Relaxed surfaces of Sm3WO6Cl3 (P63/m)

Miller indices refer to the conventional cell with roughly a = 9.2 Å, c = 5.3 Å. A slab's termination, or an adsorbate's site, needn't be the most stable one. Unless it was free, the lattice is the bulk crystal's, which may come from another functional.

A (10-10) slab (12 Cl, 24 O, 12 Sm and 4 W atoms), relaxed in r2SCAN:
52
Lattice="5.3067 0 0 0 9.1946 0 0 0 30.6144" pbc="T T F"
Cl 1.327 2.368 7.421
Sm 3.98 3.308 8.399
O 0.033 5.127 8.699
O 2.621 5.127 8.699
Cl 1.327 7.91 8.812
Cl 3.98 0.597 9.079
Sm 3.98 6.874 9.865
W 1.327 4.633 9.959
O 0.094 3.108 10.246
O 2.56 3.108 10.246
Sm 1.327 0.981 10.547
O 0.1 5.539 11.169
O 2.553 5.539 11.169
O 2.748 8.258 11.501
O 5.212 8.258 11.501
Sm 3.98 3.557 12.115
O 2.746 1.447 12.388
O 5.214 1.447 12.388
W 3.98 9.192 12.648
Sm 1.327 6.867 12.787
Cl 1.327 3.92 13.406
Cl 3.98 5.928 13.786
O 2.745 8.679 14.034
O 5.215 8.679 14.034
Sm 1.327 1.274 14.59
Cl 3.98 2.592 14.915
Cl 1.327 6.603 15.699
Sm 3.98 7.921 16.024
O 0.092 0.516 16.581
O 2.562 0.516 16.581
Cl 1.327 3.266 16.828
Cl 3.98 5.275 17.209
Sm 3.98 2.328 17.827
W 1.327 0.003 17.967
O 0.092 7.748 18.226
O 2.561 7.748 18.226
Sm 1.327 5.638 18.5
O 0.095 0.936 19.113
O 2.559 0.936 19.113
O 2.753 3.656 19.445
O 5.207 3.656 19.445
Sm 3.98 8.213 20.068
O 2.747 6.087 20.369
O 5.213 6.087 20.369
Sm 1.327 2.321 20.749
W 3.98 4.562 20.655
Cl 1.327 8.598 21.535
Cl 3.98 1.285 21.802
O 2.686 4.068 21.915
O 5.274 4.068 21.915
Sm 1.327 5.887 22.215
Cl 3.98 6.827 23.193

A (11-20) slab (18 Cl, 36 O, 18 Sm and 6 W atoms), relaxed in r2SCAN:
78
Lattice="5.3067 0 0 0 15.9256 0 0 0 31.1888" pbc="T T F"
Cl 1.327 9.9 7.681
Cl 3.98 7.625 8.205
Sm 3.98 10.273 8.988
O 2.687 5.175 9.588
O 5.273 5.175 9.588
Cl 3.98 2.131 9.847
Sm 1.327 7.271 9.754
O 0.03 11.735 10.149
O 2.624 11.735 10.149
Sm 1.327 3.441 10.227
O 0.096 9.227 10.516
O 2.557 9.227 10.516
W 3.98 5.362 10.931
W 1.327 10.703 11.01
O 2.754 6.741 11.537
O 5.206 6.741 11.537
Cl 1.327 14.028 11.655
O 2.749 4.177 11.93
O 5.211 4.177 11.93
Sm 3.98 12.684 12.041
Cl 1.327 1.484 12.21
Sm 3.98 8.686 12.35
O 0.099 10.885 12.513
O 2.554 10.885 12.513
Cl 3.98 15.554 12.878
Sm 3.98 2.504 13.254
Sm 1.327 5.478 13.34
Cl 1.327 8.353 13.645
O 2.748 13.06 14.177
O 5.212 13.06 14.177
Cl 3.98 6.422 14.274
Sm 1.327 15.165 14.286
O 0.094 3.773 14.613
O 2.559 3.773 14.613
Sm 1.327 11.218 14.564
O 0.089 1.253 15.035
O 2.564 1.253 15.035
Cl 3.98 9.904 14.966
W 1.327 2.627 15.554
W 3.98 13.298 15.635
Cl 1.327 6.022 16.223
O 2.743 14.673 16.154
O 5.217 14.673 16.154
Sm 3.98 4.708 16.625
O 2.747 12.153 16.576
O 5.213 12.153 16.576
Sm 3.98 0.76 16.903
Cl 1.327 9.504 16.915
O 0.095 2.865 17.012
O 2.558 2.865 17.012
Cl 3.98 7.573 17.544
Sm 3.98 10.448 17.849
Sm 1.327 13.422 17.935
Cl 1.327 0.371 18.311
O 2.753 5.04 18.675
O 5.207 5.04 18.675
Sm 1.327 7.239 18.839
Cl 3.98 14.441 18.979
Sm 1.327 3.241 19.147
O 0.096 11.748 19.259
O 2.558 11.748 19.259
Cl 3.98 1.898 19.534
O 0.101 9.184 19.652
O 2.553 9.184 19.652
W 3.98 5.223 20.178
W 1.327 10.564 20.257
O 2.749 6.698 20.673
O 5.211 6.698 20.673
O 2.683 4.191 21.04
O 5.277 4.191 21.04
Sm 3.98 12.484 20.961
Cl 1.327 13.794 21.342
Sm 3.98 8.655 21.434
O 0.034 10.751 21.601
O 2.62 10.751 21.601
Sm 1.327 5.653 22.201
Cl 1.327 8.301 22.984
Cl 3.98 6.026 23.507

A (21-30) slab (24 Cl, 48 O, 24 Sm and 8 W atoms), relaxed in r2SCAN with the first 54 atoms held:
104
Lattice="5.3067 0 0 0 24.3267 0 0 0 30.3259" pbc="T T F"
Sm 3.98 16.969 12.045
Sm 1.327 7.358 12.262
Cl 1.327 22.318 12.441
Sm 1.327 13.603 12.452
O 0.092 19.081 12.626
O 2.562 19.081 12.626
Sm 3.98 20.961 12.56
W 3.98 5.213 13.157
Cl 1.327 16.394 13.279
O 0.092 9.164 13.393
O 2.562 9.164 13.393
O 0.092 11.721 13.45
O 2.562 11.721 13.45
Cl 3.98 14.385 13.567
Cl 1.327 1.254 13.749
O 2.745 3.918 13.866
O 5.215 3.918 13.866
O 2.745 6.475 13.923
O 5.215 6.475 13.923
Cl 3.98 23.571 14.037
W 1.327 10.426 14.16
O 2.745 20.885 14.69
O 5.215 20.885 14.69
Sm 1.327 19.004 14.756
Sm 3.98 2.035 14.865
Cl 3.98 17.648 14.875
Sm 3.98 8.281 15.054
Sm 1.327 22.996 15.272
Sm 1.327 4.915 15.461
Cl 1.327 13.629 15.451
O 0.092 10.393 15.636
O 2.562 10.393 15.636
Sm 3.98 12.273 15.57
W 3.98 20.851 16.166
Cl 1.327 7.706 16.289
O 0.092 0.476 16.403
O 2.562 0.476 16.403
O 0.092 3.033 16.46
O 2.562 3.033 16.46
Cl 3.98 5.697 16.577
Cl 1.327 16.892 16.759
O 2.745 19.556 16.876
O 5.215 19.556 16.876
O 2.745 22.113 16.933
O 5.215 22.113 16.933
Cl 3.98 14.883 17.047
W 1.327 1.738 17.169
O 2.745 12.196 17.7
O 5.215 12.196 17.7
Sm 1.327 10.316 17.766
Cl 3.98 8.96 17.885
Sm 3.98 17.674 17.874
Sm 3.98 23.919 18.064
Sm 1.327 14.308 18.281
Cl 1.327 19.031 7.701
Cl 3.98 16.666 7.817
Cl 3.98 10.957 8.409
O 2.688 13.983 8.721
O 5.273 13.983 8.721
Sm 1.327 12.168 9.031
Sm 3.98 19.15 9.065
Sm 1.327 16.038 9.268
W 3.98 13.924 10.074
O 0.098 17.827 10.357
O 2.555 17.827 10.357
O 0.031 20.368 10.478
O 2.623 20.368 10.478
Cl 1.327 9.83 10.591
O 2.747 12.57 10.846
O 5.213 12.57 10.846
Cl 3.98 7.966 10.95
O 2.754 15.173 10.915
O 5.206 15.173 10.915
W 1.327 19.191 11.128
Cl 3.98 2.178 11.553
O 2.702 5.262 11.754
O 5.258 5.262 11.754
Sm 3.98 10.686 11.858
Sm 1.327 3.497 12.028
Sm 3.98 3.453 18.298
Sm 1.327 20.591 18.468
O 0.049 1.688 18.572
O 2.604 1.688 18.572
Cl 1.327 4.772 18.773
W 3.98 12.086 19.198
O 0.101 16.104 19.411
O 2.552 16.104 19.411
Cl 1.327 23.311 19.376
O 0.093 18.708 19.48
O 2.56 18.708 19.48
Cl 3.98 21.447 19.735
O 2.684 10.909 19.848
O 5.276 10.909 19.848
O 2.751 13.45 19.969
O 5.209 13.45 19.969
W 1.327 17.354 20.252
Sm 3.98 15.239 21.058
Sm 1.327 12.127 21.261
Sm 3.98 19.109 21.295
O 0.034 17.294 21.605
O 2.619 17.294 21.605
Cl 1.327 20.321 21.917
Cl 1.327 14.611 22.509
Cl 3.98 12.247 22.625

A (12-30) slab (24 Cl, 48 O, 24 Sm and 8 W atoms), relaxed in r2SCAN with the first 66 atoms held:
104
Lattice="5.3067 0 0 0 24.3267 0 0 0 31.4847" pbc="T T F"
O 2.745 15.357 11.973
O 5.215 15.357 11.973
O 0.092 19.631 12.109
O 2.562 19.631 12.109
Sm 3.98 17.454 12.353
O 0.092 4.414 12.596
O 2.562 4.414 12.596
O 2.745 12.962 12.869
O 5.215 12.962 12.869
Sm 1.327 24.249 13.113
O 2.745 22.072 13.356
O 5.215 22.072 13.356
O 0.092 2.019 13.492
O 2.562 2.019 13.492
W 1.327 3.475 13.736
Cl 1.327 6.929 13.746
Cl 1.327 10.445 13.749
Cl 1.327 17.378 13.713
Sm 1.327 14.48 13.98
Sm 1.327 20.351 14.115
Sm 3.98 5.714 14.36
Sm 3.98 11.584 14.495
Cl 3.98 15.62 14.726
Cl 3.98 19.135 14.729
W 3.98 22.589 14.739
Cl 3.98 8.686 14.762
O 2.745 24.045 14.983
O 5.215 24.045 14.983
O 0.092 3.992 15.119
O 2.562 3.992 15.119
Sm 3.98 1.816 15.363
O 0.092 13.103 15.606
O 2.562 13.103 15.606
O 2.745 21.65 15.879
O 5.215 21.65 15.879
Sm 1.327 8.61 16.122
O 2.745 6.433 16.366
O 5.215 6.433 16.366
O 0.092 10.707 16.502
O 2.562 10.707 16.502
Cl 1.327 1.74 16.722
W 1.327 12.163 16.746
Cl 1.327 15.617 16.755
Cl 1.327 19.133 16.759
Sm 1.327 23.168 16.99
Sm 1.327 4.712 17.125
Sm 3.98 14.402 17.37
Sm 3.98 20.273 17.505
Cl 3.98 3.496 17.739
W 3.98 6.95 17.749
Cl 3.98 24.308 17.735
Cl 3.98 17.374 17.772
O 2.745 8.407 17.992
O 5.215 8.407 17.992
O 0.092 12.681 18.129
O 2.562 12.681 18.129
Sm 3.98 10.504 18.372
O 0.092 21.791 18.616
O 2.562 21.791 18.616
O 2.745 6.011 18.888
O 5.215 6.011 18.888
Sm 1.327 17.298 19.132
O 2.745 15.121 19.375
O 5.215 15.121 19.375
O 0.092 19.395 19.512
O 2.562 19.395 19.512
Cl 1.327 17.735 7.565
Cl 3.98 15.6 8.545
Sm 3.98 18.367 8.775
O 0.032 20.023 9.638
O 2.622 20.023 9.638
Sm 1.327 15.551 10.114
O 2.688 13.441 10.367
O 5.272 13.441 10.367
O 0.097 17.62 10.469
O 2.556 17.62 10.469
Cl 1.327 2.121 10.571
W 1.327 19.171 10.678
Cl 1.327 22.628 10.714
Cl 3.98 10.513 11.319
Sm 1.327 11.89 11.347
Sm 3.98 21.323 11.336
Cl 3.98 0.013 11.633
W 3.98 13.905 11.647
Sm 3.98 2.861 11.777
Sm 1.327 7.565 19.708
W 1.327 20.847 19.837
Cl 1.327 10.413 19.852
Sm 1.327 13.429 20.149
Sm 3.98 22.863 20.138
Cl 1.327 24.24 20.166
Cl 3.98 12.124 20.77
W 3.98 15.581 20.806
Cl 3.98 8.305 20.914
O 2.75 17.133 21.016
O 5.21 17.133 21.016
O 0.035 21.311 21.118
O 2.619 21.311 21.118
Sm 3.98 19.202 21.371
O 2.685 14.729 21.847
O 5.275 14.729 21.847
Sm 1.327 16.385 22.71
Cl 1.327 19.153 22.94
Cl 3.98 17.017 23.92
